Relaxed structures from a DFT study of an adlayer of PF3 on Ir(111)

They can include metastable forms and reference structures, such as a clean host or a free molecule. Learned potentials proposed many of the starting structures, and made any amorphous part.

A slab (F15Ir96P5), relaxed in rev-vdW-DF2 with the first 64 atoms held:
116
Lattice="10.9144 0 0 -5.4572 9.4522 0 0 0 27.5" pbc="T T F"
Ir 1.364 0.788 6
Ir 4.093 0.788 6
Ir 6.822 0.788 6
Ir 9.55 0.788 6
Ir 0 3.151 6
Ir 2.729 3.151 6
Ir 5.457 3.151 6
Ir 8.186 3.151 6
Ir -1.364 5.514 6
Ir 1.364 5.514 6
Ir 4.093 5.514 6
Ir 6.822 5.514 6
Ir -2.729 7.877 6
Ir 0 7.877 6
Ir 2.729 7.877 6
Ir 5.457 7.877 6
Ir 0 0 8.228
Ir 2.729 0 8.228
Ir 5.457 0 8.228
Ir 8.186 0 8.228
Ir -1.364 2.363 8.228
Ir 1.364 2.363 8.228
Ir 4.093 2.363 8.228
Ir 6.822 2.363 8.228
Ir -2.729 4.726 8.228
Ir 0 4.726 8.228
Ir 2.729 4.726 8.228
Ir 5.457 4.726 8.228
Ir -4.093 7.089 8.228
Ir -1.364 7.089 8.228
Ir 1.364 7.089 8.228
Ir 4.093 7.089 8.228
Ir 0 1.575 10.456
Ir 2.729 1.575 10.456
Ir 5.457 1.575 10.456
Ir 8.186 1.575 10.456
Ir -1.364 3.938 10.456
Ir 1.364 3.938 10.456
Ir 4.093 3.938 10.456
Ir 6.822 3.938 10.456
Ir -2.729 6.301 10.456
Ir 0 6.301 10.456
Ir 2.729 6.301 10.456
Ir 5.457 6.301 10.456
Ir -4.093 8.665 10.456
Ir -1.364 8.665 10.456
Ir 1.364 8.665 10.456
Ir 4.093 8.665 10.456
Ir 1.364 0.788 12.684
Ir 4.093 0.788 12.684
Ir 6.822 0.788 12.684
Ir 9.55 0.788 12.684
Ir 0 3.151 12.684
Ir 2.729 3.151 12.684
Ir 5.457 3.151 12.684
Ir 8.186 3.151 12.684
Ir -1.364 5.514 12.684
Ir 1.364 5.514 12.684
Ir 4.093 5.514 12.684
Ir 6.822 5.514 12.684
Ir -2.729 7.877 12.684
Ir 0 7.877 12.684
Ir 2.729 7.877 12.684
Ir 5.457 7.877 12.684
Ir 8.179 0.013 14.909
Ir 1.373 2.352 14.891
Ir 4.101 2.372 14.917
Ir 6.827 2.351 14.899
Ir 9.547 2.358 14.896
Ir -2.722 4.739 14.888
Ir 0.002 4.732 14.893
Ir 2.741 4.724 14.895
Ir 5.457 4.719 14.891
Ir -4.076 7.1 14.902
Ir 1.344 7.082 14.912
Ir 4.092 7.087 14.877
Ir -5.453 9.446 14.889
Ir -2.736 9.432 14.94
Ir -0.007 9.448 14.903
Ir -1.348 7.112 14.956
Ir -1.367 3.934 17.048
Ir 1.387 3.898 17.039
Ir 5.465 6.292 17.036
Ir 4.071 8.65 17.038
Ir 0.023 1.585 17.053
Ir 2.714 1.597 17.062
Ir 5.47 1.585 17.056
Ir 6.851 3.944 17.05
Ir -2.735 6.277 17.072
Ir 2.744 6.315 17.052
Ir 1.393 8.651 17.061
Ir 8.201 1.579 17.296
Ir 4.114 3.95 17.317
Ir 0.023 6.248 17.326
Ir -4.142 8.645 17.335
Ir -1.336 8.681 17.317
P 8.332 1.72 19.446
P 4.314 4.29 19.441
P 0.137 5.706 19.42
P -4.721 8.464 19.417
P -1.189 9.17 19.418
F 4.807 7.838 19.842
F 0.846 4.365 19.866
F 5.57 0.385 20.005
F 5.684 4.812 20.015
F 3.226 0.71 20.054
F -1.319 2.396 20.094
F 3.393 5.355 20.14
F 7.246 2.526 20.244
F -1.187 5.475 20.233
F 0.617 0.31 20.295
F 8.326 0.408 20.305
F 0.898 6.656 20.413
F -3.846 7.591 20.387
F 4.097 3.12 20.46
F -1.313 8.06 20.52

A slab (F15Ir96P5), relaxed in rev-vdW-DF2 with the first 64 atoms held:
116
Lattice="10.9144 0 0 -5.4572 9.4522 0 0 0 27.5" pbc="T T F"
Ir 1.364 0.788 6
Ir 4.093 0.788 6
Ir 6.822 0.788 6
Ir 9.55 0.788 6
Ir 0 3.151 6
Ir 2.729 3.151 6
Ir 5.457 3.151 6
Ir 8.186 3.151 6
Ir -1.364 5.514 6
Ir 1.364 5.514 6
Ir 4.093 5.514 6
Ir 6.822 5.514 6
Ir -2.729 7.877 6
Ir 0 7.877 6
Ir 2.729 7.877 6
Ir 5.457 7.877 6
Ir 0 0 8.228
Ir 2.729 0 8.228
Ir 5.457 0 8.228
Ir 8.186 0 8.228
Ir -1.364 2.363 8.228
Ir 1.364 2.363 8.228
Ir 4.093 2.363 8.228
Ir 6.822 2.363 8.228
Ir -2.729 4.726 8.228
Ir 0 4.726 8.228
Ir 2.729 4.726 8.228
Ir 5.457 4.726 8.228
Ir -4.093 7.089 8.228
Ir -1.364 7.089 8.228
Ir 1.364 7.089 8.228
Ir 4.093 7.089 8.228
Ir 0 1.575 10.456
Ir 2.729 1.575 10.456
Ir 5.457 1.575 10.456
Ir 8.186 1.575 10.456
Ir -1.364 3.938 10.456
Ir 1.364 3.938 10.456
Ir 4.093 3.938 10.456
Ir 6.822 3.938 10.456
Ir -2.729 6.301 10.456
Ir 0 6.301 10.456
Ir 2.729 6.301 10.456
Ir 5.457 6.301 10.456
Ir -4.093 8.665 10.456
Ir -1.364 8.665 10.456
Ir 1.364 8.665 10.456
Ir 4.093 8.665 10.456
Ir 1.364 0.788 12.684
Ir 4.093 0.788 12.684
Ir 6.822 0.788 12.684
Ir 9.55 0.788 12.684
Ir 0 3.151 12.684
Ir 2.729 3.151 12.684
Ir 5.457 3.151 12.684
Ir 8.186 3.151 12.684
Ir -1.364 5.514 12.684
Ir 1.364 5.514 12.684
Ir 4.093 5.514 12.684
Ir 6.822 5.514 12.684
Ir -2.729 7.877 12.684
Ir 0 7.877 12.684
Ir 2.729 7.877 12.684
Ir 5.457 7.877 12.684
Ir 2.743 0.013 14.936
Ir 4.094 2.346 14.901
Ir -1.359 2.369 14.898
Ir 1.375 2.359 14.89
Ir 6.816 2.356 14.889
Ir -2.714 4.726 14.902
Ir -0.012 4.723 14.907
Ir 2.732 4.727 14.879
Ir 5.465 4.734 14.896
Ir -1.366 7.095 14.901
Ir 1.36 7.112 14.913
Ir 4.097 7.083 14.89
Ir 6.816 7.077 14.918
Ir 2.723 9.449 14.893
Ir -5.442 9.451 14.891
Ir -0.013 9.429 14.952
Ir 8.19 1.582 17.049
Ir 4.107 3.938 17.044
Ir 1.373 3.958 17.037
Ir 2.72 6.283 17.046
Ir 4.135 8.672 17.038
Ir 0.011 1.551 17.057
Ir 5.482 1.594 17.066
Ir 6.828 3.919 17.057
Ir -2.734 6.28 17.062
Ir 0.029 6.278 17.055
Ir -4.119 8.67 17.059
Ir 2.734 1.613 17.323
Ir -1.356 3.921 17.3
Ir 5.448 6.289 17.322
Ir -1.366 8.622 17.304
Ir 1.42 8.674 17.332
P 2.771 2.141 19.421
P 5.103 6.095 19.447
P -1.632 8.147 19.396
P 1.902 8.907 19.429
P -1.381 3.727 19.451
F 2.184 3.516 19.914
F 3.408 8.945 19.901
F 3.619 5.935 19.963
F -1.057 6.811 19.996
F -3.067 8.037 20.02
F 9.58 2.288 20.088
F 6.888 0.744 20.194
F 4.149 2.256 20.168
F 5.717 4.878 20.222
F 8.31 4.282 20.261
F -0.24 4.364 20.313
F 5.515 7.231 20.441
F 2.004 1.238 20.454
F 1.423 7.824 20.461
F -1.033 9.108 20.491

A slab (F15Ir96P5), relaxed in rev-vdW-DF2 with the first 64 atoms held:
116
Lattice="10.9144 0 0 -5.4572 9.4522 0 0 0 27.5" pbc="T T F"
Ir 1.364 0.788 6
Ir 4.093 0.788 6
Ir 6.822 0.788 6
Ir 9.55 0.788 6
Ir 0 3.151 6
Ir 2.729 3.151 6
Ir 5.457 3.151 6
Ir 8.186 3.151 6
Ir -1.364 5.514 6
Ir 1.364 5.514 6
Ir 4.093 5.514 6
Ir 6.822 5.514 6
Ir -2.729 7.877 6
Ir 0 7.877 6
Ir 2.729 7.877 6
Ir 5.457 7.877 6
Ir 0 0 8.228
Ir 2.729 0 8.228
Ir 5.457 0 8.228
Ir 8.186 0 8.228
Ir -1.364 2.363 8.228
Ir 1.364 2.363 8.228
Ir 4.093 2.363 8.228
Ir 6.822 2.363 8.228
Ir -2.729 4.726 8.228
Ir 0 4.726 8.228
Ir 2.729 4.726 8.228
Ir 5.457 4.726 8.228
Ir -4.093 7.089 8.228
Ir -1.364 7.089 8.228
Ir 1.364 7.089 8.228
Ir 4.093 7.089 8.228
Ir 0 1.575 10.456
Ir 2.729 1.575 10.456
Ir 5.457 1.575 10.456
Ir 8.186 1.575 10.456
Ir -1.364 3.938 10.456
Ir 1.364 3.938 10.456
Ir 4.093 3.938 10.456
Ir 6.822 3.938 10.456
Ir -2.729 6.301 10.456
Ir 0 6.301 10.456
Ir 2.729 6.301 10.456
Ir 5.457 6.301 10.456
Ir -4.093 8.665 10.456
Ir -1.364 8.665 10.456
Ir 1.364 8.665 10.456
Ir 4.093 8.665 10.456
Ir 1.364 0.788 12.684
Ir 4.093 0.788 12.684
Ir 6.822 0.788 12.684
Ir 9.55 0.788 12.684
Ir 0 3.151 12.684
Ir 2.729 3.151 12.684
Ir 5.457 3.151 12.684
Ir 8.186 3.151 12.684
Ir -1.364 5.514 12.684
Ir 1.364 5.514 12.684
Ir 4.093 5.514 12.684
Ir 6.822 5.514 12.684
Ir -2.729 7.877 12.684
Ir 0 7.877 12.684
Ir 2.729 7.877 12.684
Ir 5.457 7.877 12.684
Ir -0.001 0.002 14.881
Ir 5.453 0.003 14.895
Ir 8.19 0.009 14.89
Ir 1.362 2.364 14.881
Ir 4.11 2.37 14.895
Ir 6.839 2.365 14.919
Ir 9.535 2.377 14.946
Ir -2.723 4.716 14.919
Ir -0.006 4.72 14.893
Ir 2.751 4.718 14.895
Ir -1.369 7.097 14.905
Ir 1.371 7.084 14.885
Ir 4.107 7.075 14.889
Ir 6.821 7.07 14.899
Ir -2.711 9.441 14.898
Ir 5.453 4.728 14.969
Ir 2.715 1.557 17.039
Ir 1.383 3.922 17.045
Ir 0.032 6.312 17.039
Ir 2.714 6.301 17.049
Ir 1.375 8.627 17.037
Ir -4.082 8.679 17.042
Ir 4.108 8.655 17.043
Ir 0.04 1.554 17.061
Ir 5.474 1.572 17.054
Ir 6.846 3.926 17.094
Ir -2.722 6.306 17.067
Ir 8.195 1.536 17.309
Ir 4.08 3.905 17.325
Ir -1.33 3.954 17.315
Ir 5.464 6.322 17.302
Ir -1.349 8.663 17.312
P 8.211 1.028 19.414
P 3.738 3.564 19.434
P -1 4.328 19.421
P 5.386 6.817 19.408
P -1.206 8.796 19.459
F 2.837 2.36 19.922
F 0.217 5.208 19.892
F 1.979 9.213 19.94
F 6.079 8.114 19.954
F 4.95 0.606 20.091
F 9.57 0.689 20.124
F 3.993 7.056 20.098
F 3.027 4.663 20.3
F -2.125 5.04 20.258
F -0.421 7.702 20.26
F -0.708 3.138 20.403
F 4.967 3.298 20.37
F -2.488 8.827 20.354
F 7.643 2.064 20.451
F 5.989 5.81 20.453

A slab (F18Ir96P6), relaxed in rev-vdW-DF2 with the first 64 atoms held:
120
Lattice="10.9144 0 0 -5.4572 9.4522 0 0 0 27.5" pbc="T T F"
Ir 1.364 0.788 6
Ir 4.093 0.788 6
Ir 6.822 0.788 6
Ir 9.55 0.788 6
Ir 0 3.151 6
Ir 2.729 3.151 6
Ir 5.457 3.151 6
Ir 8.186 3.151 6
Ir -1.364 5.514 6
Ir 1.364 5.514 6
Ir 4.093 5.514 6
Ir 6.822 5.514 6
Ir -2.729 7.877 6
Ir 0 7.877 6
Ir 2.729 7.877 6
Ir 5.457 7.877 6
Ir 0 0 8.228
Ir 2.729 0 8.228
Ir 5.457 0 8.228
Ir 8.186 0 8.228
Ir -1.364 2.363 8.228
Ir 1.364 2.363 8.228
Ir 4.093 2.363 8.228
Ir 6.822 2.363 8.228
Ir -2.729 4.726 8.228
Ir 0 4.726 8.228
Ir 2.729 4.726 8.228
Ir 5.457 4.726 8.228
Ir -4.093 7.089 8.228
Ir -1.364 7.089 8.228
Ir 1.364 7.089 8.228
Ir 4.093 7.089 8.228
Ir 0 1.575 10.456
Ir 2.729 1.575 10.456
Ir 5.457 1.575 10.456
Ir 8.186 1.575 10.456
Ir -1.364 3.938 10.456
Ir 1.364 3.938 10.456
Ir 4.093 3.938 10.456
Ir 6.822 3.938 10.456
Ir -2.729 6.301 10.456
Ir 0 6.301 10.456
Ir 2.729 6.301 10.456
Ir 5.457 6.301 10.456
Ir -4.093 8.665 10.456
Ir -1.364 8.665 10.456
Ir 1.364 8.665 10.456
Ir 4.093 8.665 10.456
Ir 1.364 0.788 12.684
Ir 4.093 0.788 12.684
Ir 6.822 0.788 12.684
Ir 9.55 0.788 12.684
Ir 0 3.151 12.684
Ir 2.729 3.151 12.684
Ir 5.457 3.151 12.684
Ir 8.186 3.151 12.684
Ir -1.364 5.514 12.684
Ir 1.364 5.514 12.684
Ir 4.093 5.514 12.684
Ir 6.822 5.514 12.684
Ir -2.729 7.877 12.684
Ir 0 7.877 12.684
Ir 2.729 7.877 12.684
Ir 5.457 7.877 12.684
Ir 0.026 0.001 14.933
Ir 5.467 0.001 14.891
Ir 8.191 -0.001 14.883
Ir 1.353 2.349 14.917
Ir 4.112 2.356 14.916
Ir 6.813 2.379 14.935
Ir 9.551 2.356 14.889
Ir 0.009 4.726 14.891
Ir 2.731 4.742 14.92
Ir 5.459 4.722 14.888
Ir 8.176 4.715 14.892
Ir -4.088 7.101 14.895
Ir -1.35 7.082 14.89
Ir 1.355 7.066 14.929
Ir 4.091 7.091 14.89
Ir -2.727 9.45 14.891
Ir -1.371 3.928 17.029
Ir -2.717 6.292 17.016
Ir 5.475 6.319 17.031
Ir -1.338 8.647 17.036
Ir 1.382 8.658 17.043
Ir 4.092 8.665 17.048
Ir 2.741 1.589 17.052
Ir 8.199 1.561 17.053
Ir 1.393 3.916 17.055
Ir 4.082 3.924 17.061
Ir 5.47 1.534 17.308
Ir -0.018 1.588 17.324
Ir 6.813 3.968 17.32
Ir -0.015 6.265 17.327
Ir 2.774 6.31 17.321
Ir -4.039 8.65 17.325
P 5.657 1.071 19.416
P -0.512 1.66 19.43
P 6.47 4.446 19.407
P -0.248 5.726 19.412
P 3.083 6.707 19.426
P -3.455 8.716 19.41
F 2.678 0.595 19.925
F 4.981 4.369 19.926
F 0.567 4.476 19.927
F -1.528 2.722 19.968
F -1.633 5.29 20.005
F 6.791 5.863 19.997
F 4.511 7.056 19.962
F -2.384 7.734 20.001
F -0.211 9.113 19.956
F 9.724 0.408 20.087
F 7.081 1.109 20.073
F 2.339 7.923 20.084
F 0.593 1.904 20.515
F 4.894 1.906 20.502
F 2.742 5.63 20.514
F 7.113 3.636 20.584
F 0.132 6.687 20.59
F -4.475 8.564 20.59

A slab (F18Ir96P6), relaxed in rev-vdW-DF2 with the first 64 atoms held:
120
Lattice="10.9144 0 0 -5.4572 9.4522 0 0 0 27.5" pbc="T T F"
Ir 1.364 0.788 6
Ir 4.093 0.788 6
Ir 6.822 0.788 6
Ir 9.55 0.788 6
Ir 0 3.151 6
Ir 2.729 3.151 6
Ir 5.457 3.151 6
Ir 8.186 3.151 6
Ir -1.364 5.514 6
Ir 1.364 5.514 6
Ir 4.093 5.514 6
Ir 6.822 5.514 6
Ir -2.729 7.877 6
Ir 0 7.877 6
Ir 2.729 7.877 6
Ir 5.457 7.877 6
Ir 0 0 8.228
Ir 2.729 0 8.228
Ir 5.457 0 8.228
Ir 8.186 0 8.228
Ir -1.364 2.363 8.228
Ir 1.364 2.363 8.228
Ir 4.093 2.363 8.228
Ir 6.822 2.363 8.228
Ir -2.729 4.726 8.228
Ir 0 4.726 8.228
Ir 2.729 4.726 8.228
Ir 5.457 4.726 8.228
Ir -4.093 7.089 8.228
Ir -1.364 7.089 8.228
Ir 1.364 7.089 8.228
Ir 4.093 7.089 8.228
Ir 0 1.575 10.456
Ir 2.729 1.575 10.456
Ir 5.457 1.575 10.456
Ir 8.186 1.575 10.456
Ir -1.364 3.938 10.456
Ir 1.364 3.938 10.456
Ir 4.093 3.938 10.456
Ir 6.822 3.938 10.456
Ir -2.729 6.301 10.456
Ir 0 6.301 10.456
Ir 2.729 6.301 10.456
Ir 5.457 6.301 10.456
Ir -4.093 8.665 10.456
Ir -1.364 8.665 10.456
Ir 1.364 8.665 10.456
Ir 4.093 8.665 10.456
Ir 1.364 0.788 12.684
Ir 4.093 0.788 12.684
Ir 6.822 0.788 12.684
Ir 9.55 0.788 12.684
Ir 0 3.151 12.684
Ir 2.729 3.151 12.684
Ir 5.457 3.151 12.684
Ir 8.186 3.151 12.684
Ir -1.364 5.514 12.684
Ir 1.364 5.514 12.684
Ir 4.093 5.514 12.684
Ir 6.822 5.514 12.684
Ir -2.729 7.877 12.684
Ir 0 7.877 12.684
Ir 2.729 7.877 12.684
Ir 5.457 7.877 12.684
Ir 2.715 0.006 14.897
Ir 5.459 0.02 14.885
Ir 8.204 0.014 14.889
Ir 1.371 2.339 14.893
Ir 9.548 2.339 14.893
Ir 4.111 2.376 14.945
Ir 6.807 2.364 14.949
Ir 0.003 4.71 14.86
Ir 2.752 4.715 14.887
Ir 5.468 4.704 14.946
Ir 8.172 4.711 14.885
Ir -1.372 7.094 14.861
Ir 1.38 7.095 14.861
Ir 4.117 7.097 14.896
Ir 6.808 7.095 14.894
Ir -5.453 9.45 15.031
Ir -1.333 3.959 17.018
Ir 1.349 3.958 17.02
Ir -2.684 6.297 17.021
Ir 0.011 6.295 17.023
Ir 2.707 6.3 17.02
Ir -1.336 8.631 17.02
Ir 1.366 8.623 17.018
Ir 2.733 1.566 17.058
Ir 8.201 1.565 17.062
Ir 5.469 6.303 17.058
Ir 5.467 1.518 17.329
Ir 4.059 3.96 17.337
Ir 6.878 3.954 17.329
Ir 0.018 1.614 17.352
Ir -4.04 8.627 17.357
Ir 4.062 8.64 17.354
P 5.256 0.927 19.407
P 0.217 2.221 19.427
P 7.493 4.071 19.407
P 3.648 4.438 19.413
P -3.619 8.151 19.432
P 3.434 8.512 19.429
F -0.197 3.662 19.905
F 2.19 4.802 19.88
F -2.379 5.151 19.878
F 2.392 7.434 19.905
F -2.165 7.786 19.91
F 0.213 8.936 19.878
F 3.823 0.922 20.044
F 8.213 2.833 20.047
F 8.173 0.3 20.064
F 1.65 2.223 20.064
F 4.36 5.681 20.052
F 6.577 6.911 20.066
F -0.496 1.441 20.584
F 5.968 1.701 20.569
F 3.957 3.434 20.577
F 6.466 4.303 20.568
F 4.464 8.284 20.587
F -3.937 9.159 20.588

A slab (F18Ir96P6), relaxed in rev-vdW-DF2 with the first 64 atoms held:
120
Lattice="10.9144 0 0 -5.4572 9.4522 0 0 0 27.5" pbc="T T F"
Ir 1.364 0.788 6
Ir 4.093 0.788 6
Ir 6.822 0.788 6
Ir 9.55 0.788 6
Ir 0 3.151 6
Ir 2.729 3.151 6
Ir 5.457 3.151 6
Ir 8.186 3.151 6
Ir -1.364 5.514 6
Ir 1.364 5.514 6
Ir 4.093 5.514 6
Ir 6.822 5.514 6
Ir -2.729 7.877 6
Ir 0 7.877 6
Ir 2.729 7.877 6
Ir 5.457 7.877 6
Ir 0 0 8.228
Ir 2.729 0 8.228
Ir 5.457 0 8.228
Ir 8.186 0 8.228
Ir -1.364 2.363 8.228
Ir 1.364 2.363 8.228
Ir 4.093 2.363 8.228
Ir 6.822 2.363 8.228
Ir -2.729 4.726 8.228
Ir 0 4.726 8.228
Ir 2.729 4.726 8.228
Ir 5.457 4.726 8.228
Ir -4.093 7.089 8.228
Ir -1.364 7.089 8.228
Ir 1.364 7.089 8.228
Ir 4.093 7.089 8.228
Ir 0 1.575 10.456
Ir 2.729 1.575 10.456
Ir 5.457 1.575 10.456
Ir 8.186 1.575 10.456
Ir -1.364 3.938 10.456
Ir 1.364 3.938 10.456
Ir 4.093 3.938 10.456
Ir 6.822 3.938 10.456
Ir -2.729 6.301 10.456
Ir 0 6.301 10.456
Ir 2.729 6.301 10.456
Ir 5.457 6.301 10.456
Ir -4.093 8.665 10.456
Ir -1.364 8.665 10.456
Ir 1.364 8.665 10.456
Ir 4.093 8.665 10.456
Ir 1.364 0.788 12.684
Ir 4.093 0.788 12.684
Ir 6.822 0.788 12.684
Ir 9.55 0.788 12.684
Ir 0 3.151 12.684
Ir 2.729 3.151 12.684
Ir 5.457 3.151 12.684
Ir 8.186 3.151 12.684
Ir -1.364 5.514 12.684
Ir 1.364 5.514 12.684
Ir 4.093 5.514 12.684
Ir 6.822 5.514 12.684
Ir -2.729 7.877 12.684
Ir 0 7.877 12.684
Ir 2.729 7.877 12.684
Ir 5.457 7.877 12.684
Ir 2.762 0.004 14.932
Ir 8.169 0.002 14.887
Ir 4.083 2.334 14.93
Ir 1.378 2.356 14.883
Ir 6.803 2.352 14.897
Ir 9.543 2.366 14.889
Ir -2.716 4.719 14.898
Ir -0.011 4.721 14.897
Ir 2.735 4.721 14.882
Ir 5.465 4.731 14.899
Ir -4.088 7.082 14.89
Ir -1.356 7.101 14.896
Ir 1.36 7.118 14.906
Ir 4.102 7.084 14.885
Ir -5.441 9.447 14.874
Ir 5.455 0.011 15.036
Ir -0.017 1.557 17.017
Ir 8.206 1.574 17.041
Ir 1.379 3.95 17.044
Ir 4.063 3.975 17.029
Ir 6.839 3.952 17.044
Ir -2.729 6.277 17.046
Ir 0.042 6.265 17.03
Ir 2.734 6.279 17.044
Ir -4.099 8.66 17.039
Ir 4.132 8.671 17.018
Ir 5.47 1.629 17.338
Ir -1.359 3.922 17.291
Ir 5.465 6.311 17.313
Ir -1.35 8.597 17.34
Ir 2.669 1.569 17.375
Ir 1.44 8.667 17.379
P 2.036 1.518 19.445
P 5.422 2.408 19.369
P -1.323 3.755 19.448
P -1.317 7.824 19.373
P 2.084 8.698 19.447
P 5.438 6.47 19.467
F -0.438 6.522 19.648
F 4.547 3.706 19.671
F 0.509 1.291 19.783
F 3.611 8.927 19.786
F 9.208 2.391 20.119
F 6.716 2.904 20.1
F -2.601 7.317 20.113
F 5.825 7.832 20.141
F 0.033 4 20.198
F 4.087 6.223 20.223
F -2.212 4.673 20.348
F 2.53 0.414 20.447
F 7.046 0.351 20.448
F 2.268 2.752 20.382
F 6.332 5.549 20.357
F 1.848 7.464 20.381
F 4.824 1.613 20.582
F -0.706 8.604 20.589

A slab (F18Ir96P6), relaxed in rev-vdW-DF2 with the first 64 atoms held:
120
Lattice="10.9144 0 0 -5.4572 9.4522 0 0 0 27.5" pbc="T T F"
Ir 1.364 0.788 6
Ir 4.093 0.788 6
Ir 6.822 0.788 6
Ir 9.55 0.788 6
Ir 0 3.151 6
Ir 2.729 3.151 6
Ir 5.457 3.151 6
Ir 8.186 3.151 6
Ir -1.364 5.514 6
Ir 1.364 5.514 6
Ir 4.093 5.514 6
Ir 6.822 5.514 6
Ir -2.729 7.877 6
Ir 0 7.877 6
Ir 2.729 7.877 6
Ir 5.457 7.877 6
Ir 0 0 8.228
Ir 2.729 0 8.228
Ir 5.457 0 8.228
Ir 8.186 0 8.228
Ir -1.364 2.363 8.228
Ir 1.364 2.363 8.228
Ir 4.093 2.363 8.228
Ir 6.822 2.363 8.228
Ir -2.729 4.726 8.228
Ir 0 4.726 8.228
Ir 2.729 4.726 8.228
Ir 5.457 4.726 8.228
Ir -4.093 7.089 8.228
Ir -1.364 7.089 8.228
Ir 1.364 7.089 8.228
Ir 4.093 7.089 8.228
Ir 0 1.575 10.456
Ir 2.729 1.575 10.456
Ir 5.457 1.575 10.456
Ir 8.186 1.575 10.456
Ir -1.364 3.938 10.456
Ir 1.364 3.938 10.456
Ir 4.093 3.938 10.456
Ir 6.822 3.938 10.456
Ir -2.729 6.301 10.456
Ir 0 6.301 10.456
Ir 2.729 6.301 10.456
Ir 5.457 6.301 10.456
Ir -4.093 8.665 10.456
Ir -1.364 8.665 10.456
Ir 1.364 8.665 10.456
Ir 4.093 8.665 10.456
Ir 1.364 0.788 12.684
Ir 4.093 0.788 12.684
Ir 6.822 0.788 12.684
Ir 9.55 0.788 12.684
Ir 0 3.151 12.684
Ir 2.729 3.151 12.684
Ir 5.457 3.151 12.684
Ir 8.186 3.151 12.684
Ir -1.364 5.514 12.684
Ir 1.364 5.514 12.684
Ir 4.093 5.514 12.684
Ir 6.822 5.514 12.684
Ir -2.729 7.877 12.684
Ir 0 7.877 12.684
Ir 2.729 7.877 12.684
Ir 5.457 7.877 12.684
Ir 0.01 0.031 14.95
Ir 8.199 0.013 14.899
Ir 1.362 2.344 14.896
Ir 9.534 2.346 14.924
Ir 4.095 2.351 14.891
Ir 6.83 2.378 14.932
Ir -0.005 4.713 14.869
Ir 2.734 4.732 14.88
Ir 5.464 4.731 14.884
Ir 8.174 4.715 14.903
Ir -4.09 7.106 14.89
Ir -1.365 7.098 14.889
Ir 1.377 7.085 14.886
Ir 4.085 7.094 14.908
Ir -2.725 9.424 14.948
Ir 0.001 9.446 14.897
Ir 1.373 3.949 17.029
Ir 4.092 3.907 17.04
Ir -1.37 3.97 17.034
Ir -2.714 6.286 17.04
Ir 0.012 6.269 17.033
Ir 5.452 6.321 17.024
Ir 1.394 8.647 17.025
Ir 2.762 1.582 17.06
Ir 5.417 1.578 17.052
Ir 4.083 8.652 17.061
Ir 8.164 1.549 17.306
Ir 6.796 3.978 17.345
Ir 2.736 6.272 17.304
Ir -4.093 8.652 17.292
Ir 0.028 1.642 17.37
Ir -1.312 8.627 17.355
P 7.788 1.261 19.413
P 0.197 2.461 19.385
P 6.566 4.504 19.431
P 2.682 5.881 19.434
P -0.751 8.14 19.398
P -4.201 8.6 19.443
F -0.584 3.776 19.777
F 5.706 5.782 19.802
F 0.767 8.096 19.836
F 6.298 1.145 19.911
F 1.589 2.855 19.994
F 3.438 4.616 19.984
F -1.12 6.74 20.006
F 8.381 0.033 20.172
F 1.318 5.595 20.151
F 5.329 8.489 20.156
F 1.853 0.352 20.251
F 7.819 4.871 20.293
F -3.472 7.494 20.281
F 8.205 2.348 20.469
F 5.843 3.559 20.451
F 3.244 6.915 20.462
F -0.3 1.623 20.624
F -1.218 9.04 20.598
